Relaxed structures: P-421c Pd4Se(100) on I-4 ZnAl2Se4(100)

2 cells of Pd4Se(100) on 1 of ZnAl2Se4(100), with [001] along [010]; the film is strained by +3.2% and −2.4% in the plane and −0.2% along its normal. The learned potential PET-MAD placed the film on the substrate, for up to three pairs of terminations. DFT then relaxed up to 6 Å on each side of the interface, with the rest of the substrate held and the rest of the film rigid, and the same atoms of each slab alone.

The interface (14 Al, 40 Pd, 38 Se and 7 Zn atoms), relaxed in r2SCAN+rVV10:
99
Lattice="5.5429 0 0 0 10.8518 0 0 0 46.08" pbc="T T F"
Se 1.463 1.282 6.943
Se 4.113 4.137 7.055
Al 2.74 2.65 8.286
Zn 0.349 0.457 8.775
Al 5.171 4.981 8.876
Se 4.135 6.881 9.832
Se 1.417 3.954 9.949
Se 1.454 9.416 9.885
Se 4.095 1.47 9.982
Zn 2.758 5.45 11.332
Al 0.011 8.152 11.314
Al 2.786 10.835 11.3
Se 1.373 1.414 12.63
Se 4.231 3.991 12.682
Se 4.083 9.417 12.717
Se 1.403 6.86 12.774
Zn 0 0 14.085
Al 2.771 2.713 14.085
Al 0 5.426 14.085
Se 4.14 6.86 15.397
Se 4.175 1.435 15.545
Se 1.312 3.991 15.489
Se 1.46 9.417 15.454
Al 2.771 0 16.857
Zn 2.771 5.426 16.857
Al 0 8.139 16.857
Se 1.368 1.435 18.169
Se 4.231 3.991 18.225
Se 1.403 6.86 18.317
Se 4.083 9.417 18.26
Zn 0 0 19.628
Al 2.771 2.713 19.628
Al 0 5.426 19.628
Se 4.114 6.889 20.835
Se 1.522 9.443 20.926
Se 1.29 3.979 21.048
Se 4.197 1.454 21.115
Al 0.027 8.143 22.249
Zn 2.695 5.512 22.322
Al 2.84 10.814 22.415
Se 4.25 4.276 23.696
Se 4.151 9.291 23.728
Se 1.312 6.935 23.858
Se 1.501 1.075 24.034
Al 2.931 2.76 24.982
Al 4.975 6.08 25.252
Zn 0.425 9.198 25.496
Se 4.427 1.269 26.131
Se 1.155 3.931 26.119
Pd 2.207 10.828 26.332
Pd 2.849 5.654 26.709
Pd 4.253 7.898 26.918
Pd 0.078 5.621 27.542
Pd 1.386 8.134 27.596
Pd 2.998 2.646 27.717
Pd 5.357 10.412 27.703
Pd 0.212 2.466 27.851
Se 3.101 9.663 28.321
Se 3.726 4.72 28.869
Pd 1.844 0.624 29.337
Pd 1.922 6.213 29.418
Pd 4.524 1.188 29.887
Pd 4.655 6.809 29.867
Pd 0.172 4.038 30.124
Pd 0.102 9.394 30.167
Pd 2.868 3.361 30.635
Pd 2.914 8.904 30.611
Se 0.915 1.924 31.246
Se 1.002 7.412 31.36
Pd 2.87 0.514 31.991
Pd 2.908 5.925 31.991
Pd 0.115 5.384 32.5
Pd 0.115 10.81 32.5
Pd 4.609 2.666 32.72
Pd 4.609 8.092 32.72
Pd 1.844 3.207 33.26
Pd 1.844 8.633 33.26
Se 3.751 4.681 33.923
Se 3.751 10.107 33.923
Pd 1.837 0.722 34.615
Pd 1.837 6.148 34.615
Pd 4.58 1.256 35.137
Pd 4.58 6.682 35.137
Pd 0.116 3.943 35.309
Pd 0.116 9.369 35.309
Pd 2.868 3.483 35.837
Pd 2.868 8.909 35.837
Se 0.95 1.926 36.572
Se 0.95 7.351 36.572
Pd 2.833 0.568 37.363
Pd 2.833 5.994 37.363
Pd 0.024 5.383 37.722
Pd 0.024 10.809 37.722
Pd 4.598 2.716 37.93
Pd 4.598 8.142 37.93
Pd 1.832 3.385 38.342
Pd 1.832 8.811 38.342
Se 3.749 4.631 39.177
Se 3.749 10.057 39.177

The strained slab of P-421c Pd4Se(100) alone (40 Pd and 10 Se atoms), relaxed in r2SCAN+rVV10:
50
Lattice="5.5429 0 0 0 10.8518 0 0 0 25.6" pbc="T T F"
Pd 2.761 6.178 6.638
Pd 2.809 0.706 6.651
Pd 0.182 0.047 7.263
Pd 0.167 5.405 7.288
Pd 4.686 2.604 7.456
Pd 4.729 8 7.458
Pd 1.794 3.08 7.692
Pd 1.816 8.579 7.689
Se 3.618 4.622 8.23
Se 3.691 10.025 8.251
Pd 1.902 0.75 9.196
Pd 1.88 6.223 9.18
Pd 4.606 1.16 9.723
Pd 4.592 6.576 9.724
Pd 0.154 3.992 9.85
Pd 0.149 9.418 9.85
Pd 2.936 3.485 10.344
Pd 2.928 8.909 10.359
Se 0.978 2.01 11.054
Se 0.969 7.434 11.061
Pd 2.862 0.508 11.773
Pd 2.856 5.929 11.767
Pd 0.108 5.389 12.247
Pd 0.108 10.815 12.247
Pd 4.602 2.671 12.467
Pd 4.602 8.097 12.467
Pd 1.837 3.212 13.007
Pd 1.837 8.638 13.007
Se 3.744 4.686 13.67
Se 3.744 10.112 13.67
Pd 1.831 0.728 14.363
Pd 1.831 6.153 14.363
Pd 4.574 1.262 14.884
Pd 4.574 6.687 14.884
Pd 0.109 3.948 15.056
Pd 0.109 9.374 15.056
Pd 2.861 3.488 15.585
Pd 2.861 8.914 15.585
Se 0.943 1.931 16.32
Se 0.943 7.357 16.32
Pd 2.826 0.573 17.11
Pd 2.826 5.999 17.11
Pd 0.018 5.388 17.469
Pd 0.018 10.814 17.469
Pd 4.591 2.721 17.678
Pd 4.591 8.147 17.678
Pd 1.826 3.391 18.089
Pd 1.826 8.817 18.089
Se 3.743 4.637 18.924
Se 3.743 10.063 18.924

The interface (14 Al, 40 Pd, 38 Se and 7 Zn atoms), relaxed in r2SCAN+rVV10:
99
Lattice="5.5429 0 0 0 10.8518 0 0 0 46.08" pbc="T T F"
Se 1.463 1.282 6.609
Se 4.113 4.137 6.721
Al 2.74 2.65 7.952
Zn 0.349 0.457 8.441
Al 5.171 4.981 8.542
Se 4.135 6.881 9.498
Se 4.095 1.47 9.648
Se 1.417 3.954 9.615
Se 1.454 9.416 9.552
Zn 2.758 5.45 10.999
Al 0.011 8.152 10.98
Al 2.786 10.835 10.966
Se 1.373 1.414 12.296
Se 4.231 3.991 12.348
Se 1.403 6.86 12.44
Se 4.083 9.417 12.384
Zn 0 0 13.752
Al 2.771 2.713 13.752
Al 0 5.426 13.752
Se 4.14 6.86 15.064
Se 1.46 9.417 15.12
Se 4.175 1.435 15.211
Se 1.312 3.991 15.155
Al 2.771 0 16.523
Zn 2.771 5.426 16.523
Al 0 8.139 16.523
Se 1.368 1.435 17.835
Se 4.231 3.991 17.891
Se 4.083 9.417 17.927
Se 1.403 6.86 17.983
Zn 0 0 19.295
Al 2.771 2.713 19.295
Al 0 5.426 19.295
Se 4.141 6.854 20.604
Se 1.462 9.366 20.603
Se 1.34 4.023 20.705
Se 4.157 1.412 20.759
Al 0.025 8.111 22.049
Al 2.751 10.777 22.029
Zn 2.795 5.456 22.111
Se 1.28 1.486 23.142
Se 4.326 4.085 23.497
Se 4.118 9.382 23.462
Se 1.436 6.914 23.567
Zn 5.322 0.356 24.666
Al 2.748 2.675 24.664
Al 0.14 5.449 24.989
Se 3.303 0.78 25.936
Se 1.777 4.193 26.154
Se 5.431 6.775 27.043
Se 0.348 0.952 27.448
Pd 3.808 2.21 27.888
Pd 3.666 8.02 28.029
Pd 1.066 3.106 28.361
Pd 1.926 5.852 28.536
Pd 0.934 8.551 28.48
Pd 2.11 0.346 28.911
Pd 4.781 5.287 28.952
Pd 4.826 10.665 29.248
Se 2.987 3.905 29.767
Se 2.864 9.131 29.957
Pd 4.869 2.403 30.457
Pd 4.837 7.651 30.531
Pd 2.071 7.121 31.046
Pd 2.093 1.943 31.08
Pd 0.995 4.543 31.197
Pd 0.97 9.894 31.31
Pd 3.809 5.023 31.775
Pd 3.758 10.514 31.783
Se 0.153 1.118 32.44
Se 0.151 6.503 32.495
Pd 3.793 2.573 33.113
Pd 3.793 7.999 33.113
Pd 1.025 3.118 33.651
Pd 1.025 8.544 33.651
Pd 2.074 0.41 33.87
Pd 2.074 5.836 33.87
Pd 4.839 5.295 34.411
Pd 4.839 10.721 34.411
Se 2.935 3.788 35.06
Se 2.935 9.214 35.06
Pd 4.872 2.329 35.788
Pd 4.872 7.755 35.788
Pd 2.104 1.828 36.298
Pd 2.104 7.254 36.298
Pd 1.036 4.619 36.423
Pd 1.036 10.045 36.423
Pd 3.847 4.995 36.953
Pd 3.847 10.42 36.953
Se 0.155 1.188 37.873
Se 0.155 6.614 37.873
Pd 3.827 2.617 38.48
Pd 3.827 8.043 38.48
Pd 1.207 3.209 38.721
Pd 1.207 8.635 38.721
Pd 2.178 0.335 38.918
Pd 2.178 5.761 38.918
Pd 4.79 5.058 39.452
Pd 4.79 10.484 39.452

The strained slab of P-421c Pd4Se(100) alone (40 Pd and 10 Se atoms), relaxed in r2SCAN+rVV10:
50
Lattice="5.5429 0 0 0 10.8518 0 0 0 25.6" pbc="T T F"
Se 0.195 1.124 6.711
Se 0.195 6.551 6.711
Pd 3.785 2.34 7.501
Pd 3.784 7.766 7.502
Pd 0.975 3.069 7.966
Pd 0.975 8.495 7.966
Pd 1.972 0.405 8.207
Pd 1.971 5.832 8.207
Pd 4.8 5.266 8.564
Pd 4.8 10.692 8.565
Se 2.938 3.824 9.25
Se 2.938 9.25 9.251
Pd 4.84 2.302 10.034
Pd 4.84 7.727 10.034
Pd 2.111 1.806 10.568
Pd 2.111 7.232 10.568
Pd 1.014 4.492 10.701
Pd 1.013 9.918 10.7
Pd 3.806 5.027 11.239
Pd 3.806 10.453 11.239
Se 0.179 1.079 11.949
Se 0.179 6.505 11.949
Pd 3.82 2.568 12.586
Pd 3.82 7.994 12.586
Pd 1.053 3.113 13.124
Pd 1.053 8.539 13.124
Pd 2.101 0.405 13.343
Pd 2.101 5.831 13.343
Pd 4.867 5.29 13.883
Pd 4.867 10.716 13.883
Se 2.963 3.783 14.533
Se 2.963 9.209 14.533
Pd 4.9 2.324 15.261
Pd 4.9 7.75 15.261
Pd 2.132 1.823 15.771
Pd 2.132 7.249 15.771
Pd 1.064 4.614 15.895
Pd 1.064 10.04 15.895
Pd 3.874 4.989 16.426
Pd 3.874 10.415 16.426
Se 0.182 1.183 17.346
Se 0.182 6.609 17.346
Pd 3.854 2.612 17.953
Pd 3.854 8.038 17.953
Pd 1.234 3.204 18.194
Pd 1.234 8.63 18.194
Pd 2.205 0.33 18.391
Pd 2.205 5.756 18.391
Pd 4.818 5.053 18.925
Pd 4.818 10.479 18.925
